Relaxed crystal structures

Ti8N2H (C2/m), relaxed in r2SCAN:
{"group": "C2/m", "cell": {"a": 9.382, "b": 7.127, "c": 4.334, "beta": 90.23}, "sites": [["Ti", "4i", 0.1713, 0, 0.7469], ["Ti", "4i", 0.3882, 0, 0.2493], ["Ti", "8j", 0.1106, 0.2183, 0.252], ["N", "4i", 0.3857, 0, 0.7498], ["H", "2a", 0, 0, 0]]}
